Relaxed crystal structures

K2MgZnF6 (P4/mmm), relaxed in r2SCAN:
{"group": "P4/mmm", "cell": {"a": 5.677, "c": 4.013}, "sites": [["K", "2e", 0, 0.5, 0.5], ["Mg", "1a", 0, 0, 0], ["Zn", "1c", 0.5, 0.5, 0], ["F", "1b", 0, 0, 0.5], ["F", "1d", 0.5, 0.5, 0.5], ["F", "4j", 0.2469, 0.2469, 0]]}

CsZnAlF6 (Pnma), relaxed in r2SCAN:
{"group": "Pnma", "cell": {"a": 7.191, "b": 7.08, "c": 10.096}, "sites": [["Cs", "4c", 0.0134, 0.25, 0.3711], ["Zn", "4c", 0.2281, 0.25, 0.7411], ["Al", "4a", 0, 0, 0], ["F", "4c", 0.0278, 0.25, 0.0422], ["F", "4c", 0.4712, 0.25, 0.8308], ["F", "8d", 0.1505, 0.027, 0.8596], ["F", "8d", 0.1989, 0.5516, 0.1014]]}

K3Zn2HF6 (I4/mmm), relaxed in r2SCAN:
{"group": "I4/mmm", "cell": {"a": 4.141, "c": 19.905}, "sites": [["K", "2a", 0, 0, 0], ["K", "4e", 0, 0, 0.1822], ["Zn", "4e", 0, 0, 0.4128], ["H", "2b", 0, 0, 0.5], ["F", "4e", 0, 0, 0.3127], ["F", "8g", 0, 0.5, 0.0904]]}

K2MgZnF6 (Fm-3m), relaxed in r2SCAN:
{"group": "Fm-3m", "cell": {"a": 8.027}, "sites": [["K", "8c", 0.25, 0.25, 0.25], ["Mg", "4a", 0, 0, 0], ["Zn", "4b", 0.5, 0.5, 0.5], ["F", "24e", 0.2472, 0, 0]]}
